Computed properties of W4PdGaS8 (F-43m)

W4PdGaS8 was derived from Cr4NiGaS8 (F-43m; itself a constructed crystal) by replacing Cr by W, then replacing Ni by Pd.

Method
Structure relaxed by r2SCAN in a DFT program. Relaxed separately: the hybrid HSE06 and PBEsol.

Computing times, on virtual CPUs of a shared AMD EPYC server
Method | k-points | One run
r2SCAN | 6×6×6 | 57 s on 1 CPU
PBEsol | 6×6×6 | 34 s on 1 CPU
HSE06 | 6×6×6 | 92 s on 8 CPUs
HSE12s | 6×6×6 | 69 s on 8 CPUs
One run is the wall time to compute the 14-atom cell from scratch, at fixed geometry with those k-points, plus any analysis of its bands, orbitals and charges, which differs between methods.

The formation energy's elemental references include the S8 molecule. HSE06 tends to make a metal's bands too wide and its moments too large, so a GGA is often nearer to measurement. The density of states is a broadened average over interpolated bands, and can be 20% or more from the value at the Fermi level itself. A review of the runs doubts the density of states, as the average over energy may be far from the value at the Fermi level itself, and can even change the other way.

Structure
The crystal is cubic (F-43m). Its primitive cell in POSCAR format:
W4PdGaS8
1.0
0 5.0352 5.0352
5.0352 0 5.0352
5.0352 5.0352 0
S W Pd Ga
8 4 1 1
Direct
0.6143 0.1571 0.6143
0.6143 0.6143 0.1571
0.6143 0.6143 0.6143
0.1571 0.6143 0.6143
0.1256 0.6232 0.1256
0.1256 0.1256 0.6232
0.1256 0.1256 0.1256
0.6232 0.1256 0.1256
0.3521 0.9436 0.3521
0.3521 0.3521 0.9436
0.3521 0.3521 0.3521
0.9436 0.3521 0.3521
0 0 0
0.75 0.75 0.75

Properties
Property | Method and value
Formation energy (eV/atom) | r2SCAN gives −0.622, HSE06 gives −0.569, PBEsol gives −0.583
Volume per atom (Å³) | r2SCAN gives 18.24, HSE06 gives 18.05, PBEsol gives 17.84
Bulk modulus (GPa) | r2SCAN gives 129, PBEsol gives 137
Density of states within 0.4 eV of E_F (states/eV per atom) | r2SCAN gives 0.43, HSE06 gives 0.40, PBEsol gives 0.45
Shear modulus (GPa) | r2SCAN gives 22, PBEsol gives 21

It has no band gap in r2SCAN, and the states at the Fermi level are mainly W d. It has none in HSE06 or HSE12s either.

Stability
At 0 K, PBEsol finds no imaginary vibration at the zone centre, though HSE06 finds it unstable against strain.